Relaxed structures: Fm-3m Rh(100) on Pm-3m ZrRh3(100)

2 cells of Rh(100) on 1 of ZrRh3(100), with [010] along [010]; the film is strained by +3.4% and +3.4% in the plane and −2.9% along its normal. The learned potential PET-MAD placed the film on the substrate, for up to three pairs of terminations. DFT then relaxed up to 6 Å on each side of the interface, with the rest of the substrate held and the rest of the film rigid, and the same atoms of each slab alone.

The interface (Rh23Zr3), relaxed in r2SCAN+rVV10:
26
Lattice="3.9219 0 0 0 3.9219 0 0 0 35.84" pbc="T T F"
Rh 0.002 1.96 6.667
Rh 1.963 3.916 6.667
Zr 0.001 0.001 8.514
Rh 1.961 1.96 8.488
Rh 0.001 1.96 10.459
Rh 1.961 3.919 10.459
Rh 1.962 1.959 12.399
Zr 0.001 3.921 12.425
Rh 0.001 1.96 14.368
Rh 1.962 3.921 14.368
Zr 0.001 0 16.272
Rh 1.962 1.96 16.319
Rh 1.963 0 18.277
Rh 0.002 1.961 18.277
Rh 0.002 0 20.124
Rh 1.964 1.961 20.093
Rh 1.963 0 21.929
Rh 0.003 1.961 21.929
Rh 0.003 0 23.754
Rh 1.964 1.961 23.754
Rh 1.963 0.001 25.592
Rh 0.002 1.962 25.592
Rh 1.961 1.96 27.436
Rh 0.001 3.921 27.436
Rh 0.003 1.96 29.156
Rh 1.964 3.921 29.156

The strained slab of Fm-3m Rh(100) alone (Rh14), relaxed in r2SCAN+rVV10:
14
Lattice="3.9219 0 0 0 3.9219 0 0 0 24" pbc="T T F"
Rh 1.967 0.001 6.581
Rh 0.006 1.962 6.581
Rh 0.005 0.001 8.324
Rh 1.967 1.962 8.324
Rh 1.967 0.002 10.168
Rh 0.006 1.962 10.168
Rh 0.006 0.002 11.999
Rh 1.967 1.962 11.999
Rh 1.966 0.002 13.838
Rh 0.005 1.963 13.838
Rh 0.004 0 15.681
Rh 1.965 1.961 15.681
Rh 1.967 0 17.401
Rh 0.006 1.961 17.401

The interface (Rh23Zr3), relaxed in r2SCAN+rVV10:
26
Lattice="3.9219 0 0 0 3.9219 0 0 0 35.84" pbc="T T F"
Rh 1.961 1.96 6.679
Zr 0.001 3.921 6.753
Rh 3.921 1.96 8.596
Rh 1.96 3.922 8.596
Zr 3.92 0.001 10.581
Rh 1.961 1.961 10.562
Rh 1.961 0.001 12.521
Rh 0 1.962 12.521
Zr 0 0.001 14.432
Rh 1.961 1.962 14.467
Rh 1.962 0.001 16.434
Rh 0.001 1.962 16.434
Rh 1.963 1.963 18.247
Rh 0.002 0.002 18.276
Rh 1.963 0.002 20.086
Rh 0.002 1.963 20.086
Rh 0.002 0.002 21.924
Rh 1.963 1.963 21.925
Rh 1.964 0.002 23.747
Rh 0.003 1.963 23.747
Rh 0.002 0.003 25.586
Rh 1.963 1.964 25.586
Rh 1.961 0.001 27.429
Rh 0 1.962 27.429
Rh 0.003 0.001 29.149
Rh 1.964 1.962 29.149
